Relaxed structures: AgCdGaTe3

In AgCdGaTe3, a fraction x of the Ag atoms was replaced by Au. Every composition used one cell of 12 atoms with 2 of these sites, and the atoms and the lattice relaxed.

AgCdGaTe3 (P1), relaxed in r2SCAN (our DFT code):
12
Lattice="-4.6787 -2.2298 -5.7998 -7.454 2.2294 0.0406 2.7755 4.4592 -5.8403" pbc="T T T"
Ag -1.916 2.23 -11.626
Ga -5.297 4.458 -9.506
Te -7.899 4.459 -9.196
Cd -1.224 4.459 -7.687
Cd -8.678 2.23 -7.646
Te -4.005 0 -7.267
Te -4.005 4.459 -7.267
Ag -4.692 2.23 -5.786
Te -7.399 2.229 -5.083
Te 0.055 4.459 -5.123
Ga -0.619 2.229 -3.707
Te -3.221 2.23 -3.397

AgCdGaTe3 (started in P1), relaxed in PBEsol (our DFT code) (doubtful: it relaxed to a cell whose proportions differ from the given one's by over 8%):
{"group": "Cm", "cell": {"a": 14.755, "b": 4.434, "c": 6.373, "beta": 115.57}, "sites": [["Ag", "2a", 0, 0, 0.9983], ["Cd", "2a", 0.1719, 0.5, 0.6642], ["Ga", "2a", 0.3398, 0, 0.3176], ["Te", "2a", 0.1729, 0, 0.9334], ["Te", "2a", 0.3411, 0.5, 0.5641], ["Te", "2a", 0.499, 0, 0.2439]]}

AgCdGaTe3 (P1), relaxed in SOGGA (VASP):
12
Lattice="-4.624 -2.2066 -5.7083 -7.3483 2.207 0.0246 2.724 4.4134 -5.733" pbc="T T T"
Ag -1.908 2.208 -11.433
Ga -5.24 4.413 -9.357
Te -7.833 4.413 -9.068
Cd -1.223 4.413 -7.552
Cd -8.571 2.206 -7.528
Te -3.97 0.001 -7.113
Te -3.97 4.415 -7.113
Ag -4.632 2.209 -5.7
Te -7.277 2.206 -5.021
Te 0.071 4.413 -5.046
Ga -0.616 2.206 -3.649
Te -3.209 2.206 -3.36

AgCdGaTe3 (P1), relaxed in r2SCAN+D4 (our DFT code):
12
Lattice="-4.6575 -2.2179 -5.7737 -7.4216 2.2177 0.0415 2.7642 4.4355 -5.815" pbc="T T T"
Ag -1.909 2.218 -11.572
Ga -5.271 4.435 -9.466
Te -7.864 4.435 -9.157
Cd -1.218 4.436 -7.652
Cd -8.64 2.218 -7.611
Te -3.986 0 -7.233
Te -3.986 4.436 -7.233
Ag -4.673 2.218 -5.757
Te -7.365 2.217 -5.061
Te 0.057 4.435 -5.103
Ga -0.614 2.217 -3.692
Te -3.207 2.218 -3.383

AgCdGaTe3 (P1), relaxed in HSE06 (VASP):
12
Lattice="-4.6876 -2.23 -5.814 -7.4675 2.2288 0.0405 2.7803 4.4576 -5.8534" pbc="T T T"
Ag -1.92 2.225 -11.651
Ga -5.307 4.457 -9.527
Te -7.907 4.458 -9.214
Cd -8.695 2.229 -7.666
Cd -1.228 4.459 -7.706
Te -4.011 -0.002 -7.293
Te -4.011 4.456 -7.292
Ag -4.7 2.226 -5.797
Te -7.421 2.229 -5.093
Te 0.046 4.458 -5.133
Ga -0.619 2.229 -3.713
Te -3.22 2.23 -3.401

AgCdGaTe3 (P1), relaxed in B3LYP (our DFT code):
12
Lattice="-4.7775 -2.2766 -5.9219 -7.6068 2.276 0.0378 2.8292 4.5512 -5.9587" pbc="T T T"
Ag -1.951 2.273 -11.869
Ga -5.415 4.551 -9.701
Te -8.055 4.551 -9.366
Cd -8.864 2.275 -7.811
Cd -1.257 4.551 -7.848
Te -4.086 -0.001 -7.441
Te -4.086 4.55 -7.44
Ag -4.78 2.274 -5.91
Te -7.573 2.276 -5.19
Te 0.034 4.552 -5.228
Ga -0.637 2.276 -3.779
Te -3.278 2.276 -3.444

AgCdGaTe3 (P1), relaxed in BLYP (SIESTA):
12
Lattice="-4.8597 -2.3237 -6.0113 -7.731 2.3261 0.0319 2.8704 4.6514 -6.0449" pbc="T T T"
Ga -5.513 4.651 -9.855
Te -8.224 4.65 -9.514
Cd -1.282 4.649 -7.955
Cd -9.013 2.324 -7.922
Te -4.161 0.006 -7.529
Te -4.161 4.657 -7.529
Ag -4.853 -2.318 -6.013
Ag -4.854 2.333 -6.014
Te -7.676 2.325 -5.283
Te 0.054 4.65 -5.315
Ga -0.653 2.325 -3.843
Te -3.364 2.323 -3.502

AgAuCd2Ga2Te6 (P1), relaxed in PBEsol (our DFT code) (doubtful: it relaxed to a cell whose proportions differ from the given one's by over 8%):
12
Lattice="-4.6405 -2.2213 -5.7118 -7.3651 2.222 0.0169 2.724 4.443 -5.7287" pbc="T T T"
Ga -5.273 4.439 -9.365
Te -7.886 4.44 -9.101
Cd -1.23 4.435 -7.555
Cd -8.599 2.231 -7.535
Te -3.988 0.004 -7.093
Te -3.993 4.44 -7.105
Ag -4.649 2.225 -5.682
Te 0.097 4.44 -5.053
Te -7.308 2.224 -5.018
Ga -0.612 2.225 -3.645
Te -3.213 2.225 -3.34
Au -7.369 2.219 -0.021

AgAuCd2Ga2Te6 (P1), relaxed in SOGGA (VASP):
12
Lattice="-4.6199 -2.2111 -5.6874 -7.3331 2.2125 0.0172 2.7123 4.4233 -5.7048" pbc="T T T"
Ga -5.25 4.419 -9.325
Te -7.853 4.42 -9.071
Cd -8.559 2.221 -7.502
Cd -1.223 4.414 -7.523
Te -3.971 0.005 -7.058
Te -3.977 4.422 -7.071
Ag -4.631 2.218 -5.66
Te -7.272 2.214 -4.994
Te 0.099 4.42 -5.03
Ga -0.608 2.215 -3.628
Te -3.2 2.215 -3.332
Au -7.341 2.211 -0.022

AgAuCd2Ga2Te6 (P1), relaxed in r2SCAN+D4 (our DFT code):
12
Lattice="-4.6501 -2.2227 -5.7444 -7.3978 2.2234 0.0312 2.7475 4.4469 -5.7764" pbc="T T T"
Ga -5.281 4.448 -9.419
Te -7.887 4.446 -9.164
Cd -8.615 2.244 -7.573
Cd -1.217 4.436 -7.614
Te -3.982 -0.002 -7.155
Te -3.994 4.438 -7.175
Ag -4.661 2.221 -5.698
Te 0.086 4.446 -5.076
Te -7.347 2.232 -5.025
Ga -0.6 2.229 -3.659
Te -3.191 2.232 -3.342
Au -0.039 -0.014 -0.059

AgAuCd2Ga2Te6 (P1), relaxed in HSE06 (VASP):
12
Lattice="-4.676 -2.2339 -5.7787 -7.4365 2.2336 0.0298 2.7598 4.4645 -5.8066" pbc="T T T"
Ga -5.311 4.461 -9.468
Te -7.924 4.461 -9.208
Cd -1.23 4.453 -7.656
Cd -8.668 2.243 -7.623
Te -4.009 -0.007 -7.206
Te -4.019 4.472 -7.221
Ag -4.685 2.236 -5.743
Te -7.396 2.235 -5.057
Te 0.084 4.461 -5.101
Ga -0.607 2.233 -3.677
Te -3.205 2.237 -3.364
Au -0.025 -0.003 -0.04

AgAuCd2Ga2Te6 (P1), relaxed in B3LYP (our DFT code):
12
Lattice="-4.7754 -2.2835 -5.9038 -7.5696 2.2833 0.0102 2.7929 4.5623 -5.911" pbc="T T T"
Ga -5.434 4.565 -9.621
Te -8.074 4.553 -9.407
Cd -8.811 2.313 -7.781
Cd -1.252 4.53 -7.824
Te -4.072 0.015 -7.365
Te -4.086 4.546 -7.373
Ag -4.766 2.281 -5.817
Te -7.543 2.284 -5.153
Te 0.031 4.561 -5.187
Ga -0.613 2.279 -3.726
Te -3.244 2.291 -3.389
Au -0.17 0 -0.228

AgAuCd2Ga2Te6 (P1), relaxed in BLYP (SIESTA):
12
Lattice="-4.8605 -2.3292 -5.9971 -7.722 2.3319 0.0234 2.8595 4.6599 -6.0204" pbc="T T T"
Ga -5.533 4.657 -9.832
Te -8.254 4.658 -9.528
Cd -9.005 2.342 -7.904
Cd -1.281 4.645 -7.924
Te -4.167 0.021 -7.482
Te -4.175 4.645 -7.491
Ag -4.867 2.337 -5.95
Te -7.68 2.336 -5.261
Te 0.088 4.657 -5.303
Ga -0.651 2.335 -3.828
Te -3.361 2.33 -3.47
Au -7.706 2.332 -0.064

AuCdGaTe3 (P1), relaxed in r2SCAN (our DFT code):
12
Lattice="-4.6644 -2.2418 -5.7411 -7.4072 2.2421 0.0206 2.7426 4.4839 -5.7617" pbc="T T T"
Ga -5.291 4.484 -9.399
Te -7.906 4.484 -9.131
Cd -8.631 2.242 -7.573
Cd -1.224 4.484 -7.594
Te -4.014 0 -7.129
Te -4.014 4.484 -7.13
Au -4.684 2.243 -5.782
Te -7.324 2.242 -5.026
Te 0.083 4.483 -5.047
Ga -0.627 2.242 -3.658
Te -3.241 2.242 -3.389
Au -0.019 0.001 -0.041

AuCdGaTe3 (P1), relaxed in PBEsol (our DFT code) (doubtful: it relaxed to a cell whose proportions differ from the given one's by over 8%):
12
Lattice="-4.6364 -2.2291 -5.6898 -7.3491 2.2296 0.0092 2.7123 4.4585 -5.6991" pbc="T T T"
Ga -5.264 4.459 -9.322
Te -7.876 4.459 -9.049
Cd -8.581 2.23 -7.51
Cd -1.232 4.459 -7.519
Te -3.995 0 -7.05
Te -3.995 4.459 -7.05
Au -4.64 2.23 -5.714
Te -7.263 2.229 -5.006
Te 0.086 4.458 -5.015
Ga -0.627 2.229 -3.632
Te -3.239 2.229 -3.359
Au -7.352 2.23 -0.015

AuCdGaTe3 (P1), relaxed in r2SCAN+D4 (our DFT code):
12
Lattice="-4.6425 -2.2309 -5.7159 -7.3749 2.2312 0.0224 2.7321 4.4623 -5.7385" pbc="T T T"
Ga -5.265 4.462 -9.36
Te -7.869 4.462 -9.091
Cd -1.215 4.462 -7.562
Cd -8.59 2.231 -7.539
Te -3.992 0.001 -7.1
Te -3.992 4.463 -7.1
Au -4.665 2.232 -5.753
Te -7.293 2.231 -5.005
Te 0.082 4.462 -5.027
Ga -0.622 2.231 -3.644
Te -3.226 2.231 -3.375
Au -0.022 0.001 -0.037

AuCdGaTe3 (P1), relaxed in HSE06 (VASP):
12
Lattice="-4.6486 -2.2479 -5.7273 -7.3756 2.2473 0.0156 2.727 4.4941 -5.7419" pbc="T T T"
Ga -5.263 4.494 -9.359
Te -7.862 4.494 -9.112
Cd -8.601 2.246 -7.576
Cd -1.226 4.493 -7.591
Te -3.999 -0.001 -7.112
Te -3.999 4.494 -7.111
Au -4.68 2.245 -5.754
Te -7.313 2.248 -5.02
Te 0.062 4.496 -5.035
Ga -0.614 2.248 -3.632
Te -3.214 2.247 -3.385
Au -0.031 -0.002 -0.027

AuCdGaTe3 (P1), relaxed in BLYP (SIESTA):
12
Lattice="-4.8589 -2.3384 -5.9843 -7.7139 2.3386 0.0198 2.8542 4.6747 -6.0027" pbc="T T T"
Ga -5.527 4.677 -9.803
Te -8.248 4.676 -9.483
Cd -8.988 2.339 -7.882
Cd -1.275 4.676 -7.902
Te -4.172 -0.003 -7.448
Te -4.173 4.673 -7.448
Au -4.857 2.335 -6.032
Te -7.637 2.339 -5.253
Te 0.076 4.676 -5.272
Ga -0.667 2.339 -3.82
Te -3.389 2.339 -3.499
Au -7.712 2.336 -0.029
